Relaxed structures from a DFT study of Si substituting for Ni at the metastable form of the coincidence interface of Si-terminated NiSi2(111) with N-terminated TiN(111)

They can include metastable forms and reference structures, such as a clean host or a free molecule. Learned potentials proposed many of the starting structures, and made any amorphous part.

A periodic cell (N48Ni35Si73Ti36), relaxed in r2SCAN with the first 45 atoms held:
192
Lattice="9.52 3.2978 0 -7.616 6.5957 0 -0.0978 -0.2688 24.8727" pbc="T T T"
Ti 0.23 1.734 19.207
Ti 2.212 3.739 19.192
Ti -0.53 4.455 19.18
Ti 3.134 1.023 19.334
Ti -2.58 2.3 19.33
Ti -3.425 4.989 19.309
Ti -6.394 5.539 19.324
Ti 4.136 5.991 19.331
Ti 1.374 6.605 19.339
Ti 7.956 2.834 19.395
Ti 5.018 3.283 19.395
Ti -1.523 7.114 19.366
N 4.733 1.567 20.428
N 1.815 2.122 20.371
N -0.968 2.896 20.363
N 6.617 3.94 20.432
N 1.079 4.915 20.362
N 0.097 7.712 20.428
N 0.018 0.171 20.532
N 3.673 4.339 20.528
N -1.768 5.422 20.497
N -3.869 3.402 20.581
N -4.79 5.954 20.581
N 2.978 7.175 20.591
Si -5.063 4.414 21.464
Si 0.92 1.249 21.676
Si -1.271 4.122 21.666
Si 2.285 4.577 21.665
Si 6.45 4.294 22.107
Si 0.495 7.688 22.103
Si -3.096 7.839 22.106
Ni -3.22 3.271 22.644
Ni -4.995 6.576 22.648
Ni 2.54 6.683 22.647
Ni 0.652 3.313 22.863
Ni 8.339 3.252 22.881
Ni 4.474 3.402 22.885
Ni -1.339 6.583 22.905
Si -1.232 2.18 23.397
Si 2.574 2.246 23.407
Si 0.606 5.511 23.41
Si 6.363 2.216 23.459
Si -3.17 5.428 23.485
Si 4.391 5.565 23.486
Si 2.633 8.836 23.491
Si -3.062 3.543 0.071
Si -4.9 6.826 0.075
Si 2.693 6.896 0.075
Si 0.791 3.551 0.194
Si 4.563 3.597 0.212
Si 8.458 3.555 0.208
Si -1.136 6.804 0.225
Ni 2.705 2.402 0.92
Ni -1.151 2.46 0.91
Ni 6.504 2.454 0.91
Ni 0.831 5.778 0.918
Ni -3.037 5.706 0.967
Ni 4.573 5.786 0.973
Ni 2.74 9.051 0.972
Si 0.785 1.359 1.68
Si -4.916 4.647 1.739
Si -1.091 4.645 1.66
Si 2.695 4.623 1.676
Si 6.49 4.655 1.68
Si -3.008 7.921 1.681
Si 0.814 7.957 1.683
Si -1.092 2.421 3.232
Si 2.731 2.402 3.24
Si 6.538 2.425 3.239
Si 0.839 5.727 3.236
Si -2.996 5.708 3.261
Si 4.623 5.735 3.269
Si 2.743 9.017 3.269
Ni 0.814 1.327 4.013
Ni -1.057 4.619 3.964
Ni 2.727 4.587 3.999
Ni 6.536 4.615 4.004
Ni -2.97 7.909 3.998
Ni 0.829 7.919 4.006
Ni -4.886 4.625 4.057
Si -2.962 3.525 4.771
Si 0.821 3.511 4.8
Si 4.648 3.502 4.782
Si 8.443 3.511 4.793
Si -4.877 6.822 4.809
Si -1.071 6.801 4.777
Si 2.737 6.795 4.776
Si -1.035 4.6 6.312
Si 2.752 4.565 6.342
Si 6.582 4.585 6.339
Si -2.942 7.905 6.336
Si 0.862 7.88 6.343
Si 0.847 1.292 6.369
Si -4.863 4.607 6.366
Ni -2.928 3.509 7.038
Ni 0.84 3.489 7.108
Ni 4.685 3.507 7.071
Ni 8.47 3.467 7.097
Ni 2.769 6.749 7.051
Ni -4.842 6.82 7.107
Ni -1.039 6.782 7.056
Si -1.021 2.325 7.936
Si 6.565 2.384 7.913
Si 2.795 2.455 7.936
Si 0.881 5.691 7.897
Si 4.674 5.666 7.887
Si 2.761 8.942 7.876
Si -2.958 5.709 8.071
Si -2.901 3.468 9.287
Si -1.068 6.729 9.397
Si 0.887 3.391 9.519
Si 4.732 3.511 9.54
Si 2.765 6.589 9.48
Si -4.879 6.903 9.451
Si 8.478 3.323 9.586
Ni 0.827 5.612 10.14
Ni 2.835 8.749 10.118
Ni 0.809 1.228 10.231
Ni -1.272 2.289 10.236
Ni 6.549 2.255 10.16
Ni 2.89 2.488 10.225
Ni 4.834 5.696 10.175
Si -4.554 4.706 10.489
Si -1.11 4.572 10.566
Si 6.567 4.265 11.302
Si 0.561 7.671 11.273
Si 4.684 1.523 11.371
Si -2.779 5.759 11.656
Si 2.219 3.859 12.149
Si 0.214 1.712 12.248
Si -6.283 5.575 12.278
Si 4.243 6.076 12.263
N 3.675 4.53 13.034
N 3.027 7.226 13.045
N 0.135 7.694 13.013
N 0.143 0.09 13.095
N 4.715 1.718 13.135
N 1.775 2.327 13.08
N 6.644 3.921 13.062
N 1.063 4.883 13.142
N -0.889 2.671 13.222
N -2.001 5.487 13.193
N -4.867 6.063 13.228
N -3.92 3.262 13.26
Ti -0.3 6.052 14.127
Ti 6.356 2.181 14.17
Ti -2.252 3.79 14.217
Ti -1.346 1.061 14.346
Ti -3.216 6.644 14.315
Ti 3.512 2.764 14.352
Ti 0.582 3.378 14.406
Ti 5.413 4.887 14.368
Ti 2.509 5.564 14.422
Ti 1.553 8.27 14.357
Ti 1.631 0.646 14.462
Ti -5.036 4.444 14.484
N -0.669 4.445 15.521
N 1.238 6.644 15.546
N -1.565 7.163 15.496
N 3.212 1.125 15.601
N 0.293 1.67 15.603
N -2.563 2.195 15.564
N 7.909 2.749 15.556
N 5.082 3.274 15.566
N 2.234 3.878 15.58
N -3.462 4.958 15.587
N -6.361 5.539 15.621
N 4.113 6.051 15.625
Ti 0.001 0.009 16.835
Ti 4.764 1.656 16.817
Ti 1.927 2.216 16.81
Ti -0.973 2.753 16.787
Ti -3.835 3.295 16.836
Ti 6.645 3.846 16.837
Ti 3.811 4.432 16.838
Ti 0.951 4.997 16.776
Ti -1.909 5.508 16.758
Ti -4.747 6.062 16.842
Ti 0.019 7.727 16.805
Ti 2.853 7.191 16.853
N 1.573 0.561 18.043
N 0.628 3.322 17.965
N -2.223 3.887 18.02
N 2.559 5.51 18.038
N -0.287 6.105 18.036
N -1.326 1.121 18.054
N 6.351 2.205 18.117
N 3.523 2.712 18.057
N -5.072 4.416 18.082
N 5.387 4.934 18.086
N -3.14 6.607 18.07
N 1.573 8.281 18.088

A periodic cell (N48Ni36Si72Ti36), relaxed in r2SCAN with the first 45 atoms held:
192
Lattice="9.52 3.2978 0 -7.616 6.5957 0 -0.0978 -0.2688 24.8727" pbc="T T T"
Ti 0.23 1.734 19.207
Ti 2.212 3.739 19.192
Ti -0.53 4.455 19.18
Ti 3.134 1.023 19.334
Ti -2.58 2.3 19.33
Ti -3.425 4.989 19.309
Ti -6.394 5.539 19.324
Ti 4.136 5.991 19.331
Ti 1.374 6.605 19.339
Ti 7.956 2.834 19.395
Ti 5.018 3.283 19.395
Ti -1.523 7.114 19.366
N 4.733 1.567 20.428
N 1.815 2.122 20.371
N -0.968 2.896 20.363
N 6.617 3.94 20.432
N 1.079 4.915 20.362
N 0.097 7.712 20.428
N 0.018 0.171 20.532
N 3.673 4.339 20.528
N -1.768 5.422 20.497
N -3.869 3.402 20.581
N -4.79 5.954 20.581
N 2.978 7.175 20.591
Si -5.063 4.414 21.464
Si 0.92 1.249 21.676
Si -1.271 4.122 21.666
Si 2.285 4.577 21.665
Si 6.45 4.294 22.107
Si 0.495 7.688 22.103
Si -3.096 7.839 22.106
Ni -3.22 3.271 22.644
Ni -4.995 6.576 22.648
Ni 2.54 6.683 22.647
Ni 0.652 3.313 22.863
Ni 8.339 3.252 22.881
Ni 4.474 3.402 22.885
Ni -1.339 6.583 22.905
Si -1.232 2.18 23.397
Si 2.574 2.246 23.407
Si 0.606 5.511 23.41
Si 6.363 2.216 23.459
Si -3.17 5.428 23.485
Si 4.391 5.565 23.486
Si 2.633 8.836 23.491
Si -3.057 3.525 0.074
Si -4.897 6.802 0.082
Si 2.693 6.873 0.079
Si 0.799 3.521 0.2
Si 8.464 3.533 0.214
Si 4.572 3.572 0.215
Si -1.129 6.78 0.228
Ni -1.149 2.438 0.926
Ni 2.721 2.373 0.933
Ni 6.513 2.43 0.92
Ni 0.835 5.745 0.928
Ni -3.03 5.683 0.976
Ni 4.58 5.759 0.975
Ni 2.741 9.019 0.988
Si 0.793 1.332 1.684
Si -1.086 4.621 1.683
Si 2.705 4.594 1.686
Si 6.495 4.628 1.697
Si -2.993 7.89 1.708
Si 0.814 7.921 1.704
Si -4.906 4.616 1.75
Si -1.083 2.381 3.252
Si 2.755 2.35 3.259
Si 6.552 2.38 3.26
Si -2.982 5.662 3.275
Si 0.85 5.674 3.253
Si 4.636 5.689 3.276
Si 2.747 8.964 3.291
Ni 0.829 1.283 4.011
Ni 2.748 4.534 4.011
Ni -1.051 4.579 4
Ni 6.544 4.574 4.032
Ni -2.939 7.853 4.044
Ni 0.83 7.854 4.041
Ni -4.869 4.57 4.07
Si 4.662 3.45 4.815
Si -2.947 3.477 4.812
Si 0.836 3.466 4.815
Si 8.459 3.458 4.796
Si 2.751 6.739 4.794
Si -4.867 6.771 4.804
Si -1.051 6.739 4.866
Si 0.862 1.234 6.367
Si -4.832 4.536 6.382
Si -1.014 4.531 6.364
Si 2.781 4.497 6.362
Si 6.597 4.521 6.372
Si -2.906 7.826 6.39
Si 0.865 7.79 6.393
Ni -2.91 3.44 7.097
Ni 0.863 3.423 7.117
Ni 4.703 3.428 7.114
Ni 8.491 3.397 7.084
Ni -4.841 6.749 7.085
Ni 2.796 6.681 7.065
Ni -1.019 6.684 7.207
Si 6.603 2.316 7.949
Si 2.787 2.372 7.926
Si 4.724 5.597 7.914
Si 2.783 8.879 7.866
Si -1.002 2.255 7.95
Si 0.95 5.582 8.025
Si -2.955 5.624 8.053
Si -2.754 3.427 9.418
Si -4.763 6.801 9.433
Si 2.916 6.536 9.466
Si 8.563 3.223 9.56
Si 0.855 3.31 9.559
Si 4.822 3.426 9.603
Si -0.854 6.566 9.593
Ni 2.928 8.686 10.102
Ni 0.936 1.123 10.245
Ni -1.162 2.096 10.244
Ni 2.96 2.377 10.173
Ni 4.94 5.623 10.191
Ni -0.96 8.755 10.181
Ni 1.167 5.477 10.314
Ni -1.047 4.521 10.37
Si -4.502 4.615 10.537
Si 6.637 4.205 11.297
Si 0.661 7.595 11.319
Si -2.876 8.069 11.344
Si -2.558 5.669 11.489
Si 2.111 4.036 12.118
Si 0.191 1.738 12.212
Si -6.279 5.598 12.266
Si 4.234 6.087 12.255
N 1.754 2.413 12.964
N 3.636 4.555 13.007
N 3.02 7.243 13.048
N 0.144 7.695 13.031
N 0.14 0.109 13.079
N 4.715 1.703 13.099
N 6.644 3.913 13.063
N -1.978 5.49 13.121
N -0.901 2.682 13.218
N 1.019 4.951 13.216
N -4.88 6.077 13.222
N -3.926 3.264 13.256
Ti -0.317 6.069 14.134
Ti 6.344 2.193 14.177
Ti -2.259 3.795 14.19
Ti -1.345 1.075 14.341
Ti 3.497 2.775 14.289
Ti -3.232 6.634 14.257
Ti 0.578 3.381 14.405
Ti 5.412 4.893 14.362
Ti 2.507 5.583 14.442
Ti 1.553 8.284 14.361
Ti 1.619 0.646 14.455
Ti -5.041 4.45 14.476
N 5.071 3.277 15.544
N -0.671 4.448 15.519
N -1.575 7.167 15.485
N 3.212 1.135 15.568
N 0.29 1.68 15.592
N -2.567 2.201 15.554
N 7.906 2.758 15.554
N 2.232 3.882 15.568
N -3.46 4.969 15.564
N -6.359 5.553 15.617
N 4.114 6.061 15.624
N 1.237 6.658 15.559
Ti -1.913 5.518 16.749
Ti -0.001 0.021 16.83
Ti 4.759 1.66 16.795
Ti 1.928 2.223 16.795
Ti -0.976 2.755 16.783
Ti -3.833 3.304 16.828
Ti 6.643 3.85 16.83
Ti 3.811 4.429 16.825
Ti 0.95 5.004 16.782
Ti -4.741 6.071 16.829
Ti 0.019 7.733 16.812
Ti 2.86 7.205 16.859
N 1.575 0.565 18.037
N 3.521 2.715 18.049
N 0.629 3.321 17.961
N -2.223 3.891 18.016
N 2.562 5.515 18.034
N -0.289 6.109 18.036
N -1.33 1.124 18.054
N 6.346 2.21 18.112
N -5.068 4.423 18.081
N 5.386 4.937 18.081
N -3.141 6.611 18.064
N 1.573 8.286 18.088

A periodic cell (N48Ni35Si73Ti36), relaxed in r2SCAN with the first 45 atoms held:
192
Lattice="9.52 3.2978 0 -7.616 6.5957 0 -0.0978 -0.2688 24.8727" pbc="T T T"
Ti 0.23 1.734 19.207
Ti 2.212 3.739 19.192
Ti -0.53 4.455 19.18
Ti 3.134 1.023 19.334
Ti -2.58 2.3 19.33
Ti -3.425 4.989 19.309
Ti -6.394 5.539 19.324
Ti 4.136 5.991 19.331
Ti 1.374 6.605 19.339
Ti 7.956 2.834 19.395
Ti 5.018 3.283 19.395
Ti -1.523 7.114 19.366
N 4.733 1.567 20.428
N 1.815 2.122 20.371
N -0.968 2.896 20.363
N 6.617 3.94 20.432
N 1.079 4.915 20.362
N 0.097 7.712 20.428
N 0.018 0.171 20.532
N 3.673 4.339 20.528
N -1.768 5.422 20.497
N -3.869 3.402 20.581
N -4.79 5.954 20.581
N 2.978 7.175 20.591
Si -5.063 4.414 21.464
Si 0.92 1.249 21.676
Si -1.271 4.122 21.666
Si 2.285 4.577 21.665
Si 6.45 4.294 22.107
Si 0.495 7.688 22.103
Si -3.096 7.839 22.106
Ni -3.22 3.271 22.644
Ni -4.995 6.576 22.648
Ni 2.54 6.683 22.647
Ni 0.652 3.313 22.863
Ni 8.339 3.252 22.881
Ni 4.474 3.402 22.885
Ni -1.339 6.583 22.905
Si -1.232 2.18 23.397
Si 2.574 2.246 23.407
Si 0.606 5.511 23.41
Si 6.363 2.216 23.459
Si -3.17 5.428 23.485
Si 4.391 5.565 23.486
Si 2.633 8.836 23.491
Si -3.109 3.583 0.073
Si -4.944 6.868 0.075
Si 2.646 6.935 0.074
Si 0.74 3.603 0.196
Si 4.516 3.648 0.213
Si 8.41 3.602 0.211
Si -1.194 6.851 0.227
Ni -1.206 2.515 0.912
Ni 2.655 2.454 0.922
Ni 6.451 2.505 0.917
Ni 0.768 5.832 0.929
Ni -3.098 5.753 0.977
Ni 4.514 5.843 0.975
Ni 2.69 9.096 0.979
Si 0.725 1.413 1.672
Si -1.155 4.703 1.675
Si 2.633 4.682 1.675
Si 6.425 4.716 1.678
Si -3.067 7.974 1.691
Si 0.755 8.016 1.698
Si -4.979 4.702 1.766
Si -1.194 2.521 3.234
Si 2.635 2.494 3.241
Si 6.437 2.522 3.25
Si 0.733 5.83 3.247
Si -3.1 5.797 3.276
Si 4.517 5.832 3.273
Si 2.652 9.104 3.278
Ni 0.707 1.424 3.988
Ni -1.168 4.725 3.995
Ni 2.616 4.688 3.996
Ni 6.422 4.728 3.997
Ni -3.073 8.001 4.023
Ni 0.728 8.031 4.03
Ni -4.988 4.712 4.11
Si -3.066 3.619 4.809
Si 0.712 3.608 4.795
Si 4.53 3.615 4.775
Si 8.324 3.64 4.792
Si -5.005 6.935 4.804
Si -1.17 6.916 4.795
Si 2.615 6.887 4.806
Si 0.686 1.446 6.34
Si -1.183 4.741 6.337
Si 2.602 4.692 6.342
Si 6.402 4.746 6.334
Si -4.997 4.713 6.415
Si -3.094 8.028 6.359
Si 0.705 8.029 6.362
Ni -3.059 3.644 7.12
Ni 0.678 3.619 7.095
Ni 4.521 3.624 7.065
Ni 8.278 3.676 7.089
Ni -1.173 6.925 7.101
Ni 2.599 6.855 7.107
Ni -5.028 6.961 7.109
Si 2.565 9.099 7.761
Si 6.396 2.534 7.906
Si 2.614 2.609 7.943
Si 4.552 5.797 7.891
Si -3.098 5.872 7.854
Si -1.18 2.564 8.023
Si 0.671 5.778 7.966
Si 0.645 3.63 9.529
Si 4.556 3.676 9.539
Si -3.013 3.756 9.501
Si 8.106 3.826 9.49
Si 2.56 6.657 9.469
Si -1.246 6.96 9.499
Si -4.999 7.155 9.492
Ni -3.185 6.023 10.093
Ni 0.64 1.316 10.212
Ni 6.423 2.51 10.161
Ni 2.65 2.755 10.224
Ni 0.539 5.795 10.236
Ni 4.638 5.857 10.159
Si 2.295 8.988 10.153
Ni -1.333 2.663 10.396
Si -4.982 4.779 10.517
Si 4.544 1.596 11.22
Si -1.474 5.005 11.292
Si 0.346 7.817 11.34
Si 6.472 4.475 11.355
Si 2.236 3.844 12.201
Si 0.288 1.683 12.285
Si 4.228 6.087 12.29
Si -6.218 5.519 12.37
N 4.705 1.642 12.993
N -1.82 5.38 13.002
N 0.184 0.055 13.102
N 1.81 2.294 13.119
N 6.634 3.947 13.067
N 3.696 4.522 13.055
N 1.088 4.862 13.141
N 3.001 7.208 13.094
N 0.104 7.725 13.071
N -0.849 2.634 13.22
N -3.919 3.254 13.253
N -4.843 6.047 13.278
Ti -0.269 6.026 14.144
Ti -3.149 6.572 14.125
Ti 6.338 2.178 14.168
Ti -2.227 3.785 14.181
Ti -1.353 1.06 14.344
Ti 3.547 2.711 14.334
Ti 0.607 3.348 14.426
Ti 5.407 4.883 14.382
Ti 2.509 5.549 14.442
Ti 1.546 8.266 14.381
Ti 1.652 0.618 14.505
Ti -5.009 4.42 14.515
N -1.561 7.138 15.449
N -0.649 4.429 15.517
N -3.425 4.949 15.547
N 3.255 1.088 15.568
N 0.304 1.653 15.61
N -2.55 2.186 15.562
N 7.913 2.743 15.56
N 5.089 3.256 15.557
N 2.255 3.852 15.582
N -6.349 5.521 15.637
N 4.125 6.039 15.637
N 1.255 6.634 15.563
Ti -1.901 5.501 16.732
Ti 0.013 0.003 16.843
Ti 4.775 1.633 16.795
Ti 1.937 2.21 16.818
Ti -0.956 2.742 16.787
Ti -3.811 3.28 16.835
Ti 6.65 3.828 16.829
Ti 3.828 4.412 16.836
Ti 0.962 4.988 16.786
Ti -4.712 6.051 16.833
Ti 0.03 7.711 16.799
Ti 2.867 7.184 16.862
N 1.584 0.55 18.04
N 0.636 3.315 17.967
N -2.215 3.887 18.015
N 2.566 5.502 18.038
N -0.282 6.099 18.033
N -1.324 1.116 18.054
N 6.355 2.199 18.113
N 3.535 2.698 18.053
N -5.06 4.41 18.082
N 5.395 4.928 18.09
N -3.124 6.6 18.067
N 1.576 8.274 18.09

A periodic cell (N48Ni35Si73Ti36), relaxed in r2SCAN with the first 45 atoms held:
192
Lattice="9.52 3.2978 0 -7.616 6.5957 0 -0.0978 -0.2688 24.8727" pbc="T T T"
Ti 0.23 1.734 19.207
Ti 2.212 3.739 19.192
Ti -0.53 4.455 19.18
Ti 3.134 1.023 19.334
Ti -2.58 2.3 19.33
Ti -3.425 4.989 19.309
Ti -6.394 5.539 19.324
Ti 4.136 5.991 19.331
Ti 1.374 6.605 19.339
Ti 7.956 2.834 19.395
Ti 5.018 3.283 19.395
Ti -1.523 7.114 19.366
N 4.733 1.567 20.428
N 1.815 2.122 20.371
N -0.968 2.896 20.363
N 6.617 3.94 20.432
N 1.079 4.915 20.362
N 0.097 7.712 20.428
N 0.018 0.171 20.532
N 3.673 4.339 20.528
N -1.768 5.422 20.497
N -3.869 3.402 20.581
N -4.79 5.954 20.581
N 2.978 7.175 20.591
Si -5.063 4.414 21.464
Si 0.92 1.249 21.676
Si -1.271 4.122 21.666
Si 2.285 4.577 21.665
Si 6.45 4.294 22.107
Si 0.495 7.688 22.103
Si -3.096 7.839 22.106
Ni -3.22 3.271 22.644
Ni -4.995 6.576 22.648
Ni 2.54 6.683 22.647
Ni 0.652 3.313 22.863
Ni 8.339 3.252 22.881
Ni 4.474 3.402 22.885
Ni -1.339 6.583 22.905
Si -1.232 2.18 23.397
Si 2.574 2.246 23.407
Si 0.606 5.511 23.41
Si 6.363 2.216 23.459
Si -3.17 5.428 23.485
Si 4.391 5.565 23.486
Si 2.633 8.836 23.491
Si -3.097 3.636 0.069
Si -4.935 6.924 0.067
Si 2.659 6.992 0.073
Si 0.749 3.671 0.19
Si 4.52 3.714 0.21
Si 8.418 3.667 0.204
Si -1.184 6.919 0.223
Ni 2.655 2.523 0.91
Ni -1.189 2.585 0.9
Ni 6.453 2.581 0.903
Ni 0.777 5.904 0.917
Ni -3.084 5.822 0.965
Ni 4.53 5.916 0.964
Ni 2.703 9.172 0.969
Si 0.734 1.491 1.671
Si -1.142 4.779 1.663
Si 2.646 4.762 1.653
Si 6.442 4.797 1.665
Si -3.063 8.053 1.669
Si 0.763 8.098 1.665
Si -4.966 4.784 1.751
Si 2.641 2.62 3.224
Si -1.17 2.651 3.219
Si 6.449 2.652 3.229
Si 0.751 5.957 3.229
Si -6.85 5.937 3.26
Si -3.08 5.924 3.258
Si 4.545 5.963 3.259
Ni 4.548 1.539 3.981
Ni 0.718 1.558 3.992
Ni 2.647 4.824 3.96
Ni -1.146 4.859 3.982
Ni 6.456 4.869 3.975
Ni 0.74 8.171 3.972
Ni -4.966 4.852 4.088
Si 4.566 3.753 4.742
Si -3.043 3.763 4.793
Si 0.743 3.758 4.769
Si 8.338 3.767 4.791
Si 2.619 7.042 4.751
Si -4.985 7.076 4.79
Si -1.152 7.072 4.761
Si 0.709 1.621 6.339
Si 4.539 1.61 6.312
Si -1.146 4.92 6.323
Si 2.639 4.88 6.291
Si 6.461 4.929 6.313
Si 0.722 8.215 6.311
Si -4.986 4.909 6.386
Ni 4.576 3.809 7.011
Ni -1.154 7.126 7.038
Ni 2.599 7.059 7.02
Ni -3.031 3.832 7.099
Ni 0.751 3.831 7.065
Ni 8.318 3.822 7.092
Ni -5.02 7.128 7.082
Si 4.514 6.024 7.767
Si -3.061 6.093 7.827
Si -1.088 2.749 7.949
Si 2.65 2.774 7.897
Si -6.915 5.951 7.871
Si 0.688 6.009 7.916
Si 6.435 2.791 8.126
Si 4.519 3.965 9.335
Si 8.337 3.942 9.441
Si -3.025 4.097 9.435
Si 2.485 7.018 9.413
Si -1.256 7.342 9.444
Si 0.784 3.935 9.541
Si -5.138 7.308 9.451
Ni 4.538 6.183 10.017
Ni -3.163 6.354 10.077
Ni 2.424 9.144 10.145
Ni 0.647 1.716 10.184
Ni 2.774 2.938 10.18
Ni -1.273 3.046 10.241
Ni 0.454 6.107 10.168
Si 6.419 5.035 10.45
Si -4.976 5.07 10.483
Si 4.492 1.763 11.322
Si -1.479 5.222 11.252
Si 0.511 8.034 11.368
Si 6.47 3.114 11.635
Si 2.247 3.819 12.194
Si 4.215 6.105 12.225
Si 0.27 1.694 12.272
Si -6.306 5.544 12.33
N 3.716 4.522 13.015
N -1.838 5.389 12.988
N 0.152 0.073 13.123
N 4.672 1.622 13.11
N 1.81 2.284 13.122
N 1.091 4.838 13.123
N 2.999 7.213 13.065
N 0.129 7.702 13.112
N -0.879 2.606 13.221
N 5.601 6.499 13.217
N 6.647 3.733 13.252
N -4.872 6.022 13.253
Ti -2.232 3.739 14.143
Ti -0.253 5.987 14.121
Ti -3.172 6.519 14.12
Ti 6.348 2.087 14.34
Ti -1.336 1.032 14.383
Ti 3.538 2.694 14.365
Ti 0.608 3.332 14.427
Ti 5.404 4.851 14.36
Ti 2.523 5.537 14.423
Ti 1.551 8.236 14.401
Ti 1.651 0.61 14.495
Ti -5.022 4.401 14.486
N -0.655 4.412 15.508
N -3.436 4.93 15.533
N -1.568 7.086 15.499
N 3.245 1.07 15.586
N 0.307 1.639 15.614
N -2.557 2.171 15.556
N 7.922 2.717 15.608
N 5.078 3.243 15.598
N 2.248 3.843 15.583
N -6.342 5.505 15.634
N 4.125 6.019 15.623
N 1.261 6.611 15.568
Ti -1.908 5.484 16.729
Ti 4.756 1.612 16.832
Ti 1.924 2.199 16.83
Ti -0.963 2.734 16.783
Ti -3.812 3.264 16.818
Ti 6.645 3.821 16.849
Ti 3.82 4.402 16.843
Ti 0.962 4.975 16.78
Ti -4.719 6.034 16.835
Ti 0.042 7.687 16.837
Ti 0.018 -0.016 16.853
Ti 2.874 7.164 16.865
N 1.587 0.542 18.044
N 0.63 3.311 17.968
N -2.221 3.871 18.016
N 2.563 5.495 18.04
N -0.285 6.084 18.04
N -1.322 1.111 18.058
N 6.356 2.187 18.123
N 3.529 2.694 18.061
N -5.059 4.399 18.08
N 5.391 4.923 18.093
N -3.127 6.584 18.076
N 1.583 8.264 18.097
